Relaxed crystal structures

SrLaAlO4 (P212121), relaxed in r2SCAN:
{"group": "P2_12_12_1", "cell": {"a": 5.772, "b": 7.114, "c": 9.776}, "sites": [["Sr", "4a", 0.029, 0.0878, 0.419], ["La", "4a", 0.0202, 0.2432, 0.8038], ["Al", "4a", 0.0134, 0.5314, 0.4105], ["O", "4a", -0.0037, 0.3978, 0.5622], ["O", "4a", 0.0996, 0.7605, 0.4519], ["O", "4a", 0.2394, 0.4536, 0.3042], ["O", "4a", 0.2408, 0.9946, 0.1844]]}

RaLaAlO4 (P212121), relaxed in r2SCAN:
{"group": "P2_12_12_1", "cell": {"a": 5.882, "b": 7.383, "c": 9.917}, "sites": [["Ra", "4a", 0.0096, 0.083, 0.4179], ["La", "4a", 0.0105, 0.2473, 0.803], ["Al", "4a", 0.0199, 0.5251, 0.4179], ["O", "4a", 0.0056, 0.4226, 0.5795], ["O", "4a", 0.1318, 0.7414, 0.4488], ["O", "4a", 0.2382, 0.4268, 0.3183], ["O", "4a", 0.2401, 0.9902, 0.1687]]}

CaLaAlO4 (P212121), relaxed in r2SCAN:
{"group": "P2_12_12_1", "cell": {"a": 5.627, "b": 7.039, "c": 10.427}, "sites": [["Ca", "4a", 0.0311, 0.1108, 0.4247], ["La", "4a", 0.0106, 0.1695, 0.8371], ["Al", "4a", -0.0047, 0.5786, 0.3654], ["O", "4a", -0.0438, 0.4109, 0.4892], ["O", "4a", 0.0344, 0.7957, 0.4479], ["O", "4a", 0.2382, 0.5621, 0.259], ["O", "4a", 0.2492, 0.0834, 0.2395]]}
